Relaxed point defects in GaInN2 (Pna21)

Each is one defect in a periodic cell, named by the atoms that it adds and removes. Nearby atoms may have rearranged, and its site needn't be the most stable one. Unless it was free, the lattice is the bulk crystal's, which may come from another functional.

In in place of one N atom (Ga16In17N31, charge +2), loosely relaxed in r2SCAN:
64
Lattice="-5.8019 -6.7409 5.4453 5.8019 -6.7409 5.4453 -5.8019 6.7409 5.4453" pbc="T T T"
N 0.566 -2.426 2.165
Ga -0.62 -1.077 2.821
N -3.403 -5.804 4.731
N -3.297 -2.67 4.709
N -0.377 -0.73 4.719
N 2.337 -5.815 4.914
N -0.577 -4.329 4.867
N -3.483 0.961 4.874
Ga -2.447 -4.232 5.441
Ga 3.349 -4.238 5.43
In 0.545 -2.584 5.41
In -2.438 -0.839 5.408
In -5.258 4.187 5.427
Ga 0.448 -5.882 5.455
In -5.29 -2.552 5.451
Ga -5.353 0.848 5.454
Ga -2.519 2.52 5.491
In -6.072 -5.799 6.721
N 0.393 -6.01 7.393
N 3.499 -4.179 7.434
N -2.474 -4.077 7.386
N -5.417 0.765 7.4
N -2.641 2.652 7.424
N 0.674 -2.523 7.546
N -2.321 -0.931 7.545
N -5.161 -2.297 7.595
N -8.048 -1.038 7.561
N 0.521 -9.121 7.674
N 3.343 -7.782 7.652
N -2.41 -7.59 7.655
Ga -0.47 -1.036 8.025
Ga -3.305 -2.498 8.143
Ga 2.372 -9.331 8.238
Ga -3.378 -9.214 8.194
Ga -0.489 -7.528 8.202
In 2.38 -5.916 8.164
In -0.501 -4.24 8.163
Ga -6.217 -0.797 8.184
In -3.428 0.813 8.192
In -6.307 2.529 8.163
In -3.511 -5.748 8.268
In -6.162 -3.887 8.569
N -0.396 -0.87 9.957
N -3.247 -9.4 10.125
N -0.354 -7.482 10.132
N -9.049 -2.635 10.117
N -3.267 -2.63 10.098
N -6.187 -0.722 10.135
N -0.53 -11.143 10.303
N -0.563 -4.325 10.326
N -3.462 -5.802 10.472
N -6.363 -4.272 10.657
In -2.344 -7.61 10.846
Ga -2.42 -4.183 10.886
In -2.346 -0.863 10.901
In -8.193 -0.818 10.912
Ga -5.333 -5.907 10.988
In -5.195 -2.406 10.989
N -2.499 -4.05 12.822
N -5.374 -6.027 13.057
In -3.178 -5.939 13.4
In -6.426 -4.113 13.404
Ga -3.272 -9.304 13.615
Ga -5.246 -5.967 15.184

In in place of one N atom (Ga16In17N31, charge +4), loosely relaxed in r2SCAN:
64
Lattice="-5.8019 -6.7409 5.4453 5.8019 -6.7409 5.4453 -5.8019 6.7409 5.4453" pbc="T T T"
N 0.551 -2.283 2.122
Ga -0.694 -1.123 3.037
N -3.292 -2.644 4.697
N -3.566 -5.817 4.905
N 2.325 -5.797 4.9
N -0.601 -4.323 4.88
N -0.412 -0.75 4.852
N -3.5 0.943 4.867
Ga 0.449 -5.883 5.443
Ga -2.474 -4.224 5.449
Ga 3.341 -4.231 5.416
In -5.296 -2.541 5.432
Ga -5.364 0.829 5.444
Ga -2.501 2.503 5.416
In -5.264 4.105 5.364
In 0.525 -2.595 5.506
In -2.481 -0.829 5.512
In -5.092 -6.539 6.601
N -2.671 2.679 7.346
N 0.375 -5.972 7.38
N -2.506 -4.093 7.403
N 3.333 -4.128 7.377
N -5.414 0.735 7.389
N 0.591 -9.063 7.537
N 3.44 -7.685 7.635
N -2.365 -7.635 7.604
N -5.202 -2.439 7.607
N -8.074 -1.007 7.604
N 0.614 -2.434 7.652
N -2.336 -0.937 7.658
Ga -0.487 -0.945 8.123
Ga 2.402 -9.27 8.208
Ga -3.39 -9.211 8.192
Ga -0.428 -7.528 8.163
In 2.358 -5.889 8.157
In -0.488 -4.204 8.16
In -6.325 -4.148 8.231
Ga -3.336 -2.522 8.187
Ga -6.213 -0.849 8.167
In -3.429 0.854 8.191
In -6.281 2.521 8.171
In -3.133 -5.801 8.459
N -0.642 -10.957 10.149
N -3.322 -9.391 10.118
N -0.384 -7.479 10.104
N -9.065 -2.635 10.109
N -3.241 -2.638 10.124
N -6.166 -0.714 10.1
N -0.347 -0.7 10.212
N -0.6 -4.35 10.326
N -6.374 -4.332 10.399
N -3.471 -5.806 10.542
In -5.243 -2.493 10.827
In -8.131 -0.862 10.846
In -2.346 -7.667 10.9
In -2.407 -0.826 10.901
Ga -5.368 -5.886 11
Ga -2.428 -4.166 10.962
N -2.486 -4.051 12.892
N -5.431 -5.944 13.072
In -3.231 -5.932 13.44
In -6.485 -3.932 13.385
Ga -3.303 -9.285 13.621
Ga -5.41 -5.701 15.109

In in place of one N atom (Ga16In17N31, charge -2), loosely relaxed in r2SCAN:
64
Lattice="-5.8019 -6.7409 5.4453 5.8019 -6.7409 5.4453 -5.8019 6.7409 5.4453" pbc="T T T"
N 0.594 -2.361 2.222
Ga -0.478 -0.808 2.742
N -3.32 -2.671 4.642
N -0.607 -0.795 4.682
N -3.452 -5.791 4.782
N 2.319 -5.782 4.887
N -0.504 -4.314 4.882
N -3.52 0.954 4.903
Ga -5.361 -5.883 5.31
Ga -2.395 -4.203 5.323
In 0.551 -2.451 5.406
Ga -5.39 0.851 5.438
Ga 0.471 -5.89 5.476
Ga 3.346 -4.263 5.462
In -5.254 -2.608 5.472
In -2.542 -0.881 5.462
Ga -2.589 2.565 5.468
In -5.235 4.319 5.511
N -5.509 -6.028 7.24
N -2.47 -4.037 7.246
N -2.231 -7.802 7.386
N 0.369 -5.99 7.418
N 3.282 -4.119 7.402
N -5.422 0.712 7.388
N -2.597 2.63 7.405
N 0.601 -9.179 7.571
N 3.447 -7.649 7.614
N -5.203 -2.476 7.634
N 0.57 -2.41 7.573
N -2.362 -0.957 7.6
In -3.373 -5.97 7.728
N -8.061 -1.025 7.769
Ga -0.439 -7.609 8.134
Ga -3.319 -9.219 8.172
Ga 2.452 -9.23 8.176
In 2.36 -5.886 8.198
In -6.299 -4.274 8.193
In -0.551 -4.19 8.177
Ga -3.319 -2.558 8.177
Ga -6.177 -0.879 8.204
Ga -0.495 -0.883 8.179
In -3.422 0.822 8.178
In -6.234 2.542 8.189
N -3.256 -9.486 10.096
N -0.245 -7.546 10.089
N -9.138 -2.618 10.099
N -3.2 -2.478 10.118
N -6.052 -0.755 10.128
N -0.395 -0.74 10.097
In -3.526 -5.796 10.243
N -0.599 -11.047 10.306
N -6.584 -4.242 10.339
N -0.396 -4.2 10.347
In -8.101 -0.865 10.667
In -5.215 -2.631 10.86
In -2.36 -0.738 10.921
In -2.222 -7.804 10.987
Ga -5.752 -5.901 10.991
Ga -2.228 -3.963 10.965
N -2.41 -4.002 12.928
N -5.578 -5.983 12.955
In -3.425 -5.893 13.364
Ga -3.378 -9.299 13.623
In -6.387 -4.137 13.604

In in place of one N atom (Ga16In17N31, charge +3, atomic moments summing to 0.7 μB), loosely relaxed in r2SCAN:
64
Lattice="-5.8019 -6.7409 5.4453 5.8019 -6.7409 5.4453 -5.8019 6.7409 5.4453" pbc="T T T"
N 0.532 -2.331 2.159
Ga -0.679 -1.105 3.021
N -3.285 -2.638 4.7
N -3.541 -5.777 4.831
N -0.414 -0.742 4.842
N 2.319 -5.798 4.902
N -0.593 -4.32 4.898
N -3.499 0.952 4.87
Ga 3.332 -4.221 5.417
Ga -2.509 2.517 5.419
In -5.271 4.144 5.401
Ga 0.443 -5.889 5.458
Ga -2.467 -4.216 5.455
In -5.29 -2.555 5.453
In 0.524 -2.581 5.507
In -2.478 -0.819 5.507
Ga -5.36 0.839 5.454
In -5.126 -6.426 6.661
N 0.389 -5.981 7.396
N -2.504 -4.116 7.415
N 3.271 -4.087 7.368
N -5.423 0.723 7.397
N -2.685 2.658 7.352
N 0.636 -9.095 7.53
N -2.235 -7.74 7.627
N 3.44 -7.693 7.646
N -5.22 -2.452 7.628
N -8.083 -1 7.595
N 0.589 -2.412 7.654
N -2.351 -0.952 7.653
Ga -0.504 -0.926 8.129
Ga 2.426 -9.288 8.206
Ga -3.39 -9.22 8.192
Ga -0.365 -7.568 8.179
In 2.379 -5.875 8.159
In -6.346 -4.228 8.186
In -0.484 -4.202 8.164
Ga -3.349 -2.546 8.188
Ga -6.227 -0.861 8.174
In -3.437 0.837 8.194
In -6.278 2.508 8.187
In -3.128 -5.91 8.387
N -0.656 -10.934 10.114
N -3.327 -9.382 10.119
N -0.356 -7.481 10.122
N -9.079 -2.62 10.115
N -3.24 -2.63 10.126
N -6.19 -0.71 10.11
N -0.354 -0.672 10.215
N -0.584 -4.332 10.329
N -6.388 -4.314 10.402
N -3.461 -5.804 10.499
In -5.251 -2.494 10.812
In -2.336 -7.663 10.891
Ga -2.424 -4.171 10.939
In -8.165 -0.839 10.89
In -2.407 -0.821 10.913
Ga -5.364 -5.868 10.966
N -2.467 -4.055 12.869
N -5.44 -5.94 13.058
In -3.24 -5.921 13.434
In -6.49 -3.928 13.355
Ga -3.328 -9.263 13.626
Ga -5.404 -5.682 15.117

In in place of one N atom (Ga16In17N31, charge +1, atomic moments summing to 2.1 μB), loosely relaxed in r2SCAN:
64
Lattice="-5.8019 -6.7409 5.4453 5.8019 -6.7409 5.4453 -5.8019 6.7409 5.4453" pbc="T T T"
N 0.555 -2.492 2.177
Ga -0.641 -1.169 2.908
N -3.407 -5.781 4.706
N -3.291 -2.659 4.688
N -0.43 -0.792 4.774
N 2.336 -5.807 4.905
N -0.564 -4.34 4.886
N -3.487 0.955 4.85
Ga -2.44 -4.23 5.43
Ga 3.358 -4.227 5.416
In -5.297 -2.577 5.437
Ga -5.353 0.848 5.425
In -5.288 4.219 5.447
Ga 0.46 -5.898 5.466
In 0.545 -2.585 5.45
In -2.465 -0.837 5.462
Ga -2.521 2.524 5.462
In -5.457 -5.94 7.263
N 0.398 -6.007 7.405
N -2.439 -4.071 7.38
N 3.219 -4.058 7.367
N -5.413 0.74 7.369
N -2.624 2.633 7.383
N 0.59 -9.161 7.589
N 3.391 -7.757 7.609
N -2.252 -7.74 7.589
N 0.585 -2.409 7.579
N -5.202 -2.334 7.594
N -8.088 -0.987 7.599
N -2.37 -0.942 7.598
In 2.415 -5.901 8.139
Ga -0.493 -0.878 8.058
Ga -3.361 -9.252 8.175
Ga 2.405 -9.322 8.196
Ga -0.386 -7.603 8.175
In -0.44 -4.184 8.161
Ga -3.339 -2.533 8.164
Ga -6.231 -0.789 8.173
In -3.436 0.829 8.186
In -6.322 2.464 8.179
In -3.066 -5.887 8.336
In -6.498 -3.848 8.363
N -0.397 -0.779 9.999
N -0.618 -11.016 10.144
N -3.278 -9.385 10.104
N -0.352 -7.488 10.115
N -9.09 -2.618 10.116
N -3.256 -2.639 10.104
N -6.174 -0.721 10.116
Ga 0.481 -12.591 10.259
N -0.563 -4.315 10.318
N -3.434 -5.813 10.46
N -6.401 -4.272 10.469
In -2.335 -7.644 10.896
Ga -5.365 -5.902 10.857
Ga -2.419 -4.184 10.909
In -5.23 -2.479 10.896
In -8.186 -0.813 10.868
In -2.355 -0.84 10.882
N -5.438 -6.004 12.822
N -2.491 -4.075 12.834
In -3.366 -5.917 13.417
In -6.392 -4.152 13.412
Ga -3.393 -9.223 13.619

In in place of one N atom (Ga16In17N31, charge -1, atomic moments summing to 0.7 μB), loosely relaxed in r2SCAN:
64
Lattice="-5.8019 -6.7409 5.4453 5.8019 -6.7409 5.4453 -5.8019 6.7409 5.4453" pbc="T T T"
N 0.585 -2.372 2.213
Ga -0.474 -0.808 2.731
N -3.285 -2.66 4.646
N -0.53 -0.74 4.685
N -3.457 -5.795 4.801
N 2.321 -5.777 4.88
N -0.505 -4.31 4.885
N -3.51 0.951 4.897
Ga -5.375 -5.887 5.316
Ga -2.391 -4.207 5.332
In 0.548 -2.461 5.414
Ga -5.374 0.831 5.437
Ga 0.471 -5.888 5.475
Ga 3.346 -4.247 5.458
In -5.229 -2.609 5.469
In -2.497 -0.869 5.454
Ga -2.602 2.569 5.47
In -5.259 4.303 5.501
N -5.515 -6.028 7.24
N -2.471 -4.049 7.256
N -2.231 -7.81 7.385
N 0.373 -5.996 7.415
N 3.276 -4.119 7.395
N -5.423 0.708 7.383
N -2.595 2.626 7.407
N 0.604 -9.181 7.573
N 3.452 -7.662 7.612
N -5.201 -2.474 7.632
N 0.567 -2.41 7.575
N -2.36 -0.966 7.6
In -3.378 -5.982 7.69
N -8.067 -1.024 7.764
Ga -0.438 -7.61 8.13
Ga -3.324 -9.224 8.166
Ga 2.448 -9.23 8.182
In 2.365 -5.89 8.189
In -6.306 -4.267 8.178
In -0.542 -4.195 8.158
Ga -3.322 -2.566 8.166
Ga -6.178 -0.88 8.2
Ga -0.497 -0.886 8.178
In -3.422 0.816 8.17
In -6.226 2.529 8.196
N -3.255 -9.443 10.103
N -0.232 -7.556 10.084
N -9.164 -2.626 10.096
N -3.209 -2.532 10.123
N -6.059 -0.746 10.123
N -0.409 -0.746 10.096
In -3.536 -5.786 10.214
N -0.595 -11.042 10.31
N -6.599 -4.21 10.328
N -0.444 -4.242 10.338
In -8.107 -0.882 10.668
In -5.238 -2.608 10.866
In -2.375 -0.744 10.913
In -2.182 -7.785 10.994
Ga -5.775 -5.823 11.02
Ga -2.211 -3.921 11.032
N -2.423 -4.027 12.941
N -5.569 -5.983 12.955
In -3.432 -5.91 13.409
Ga -3.38 -9.304 13.618
In -6.389 -4.132 13.615
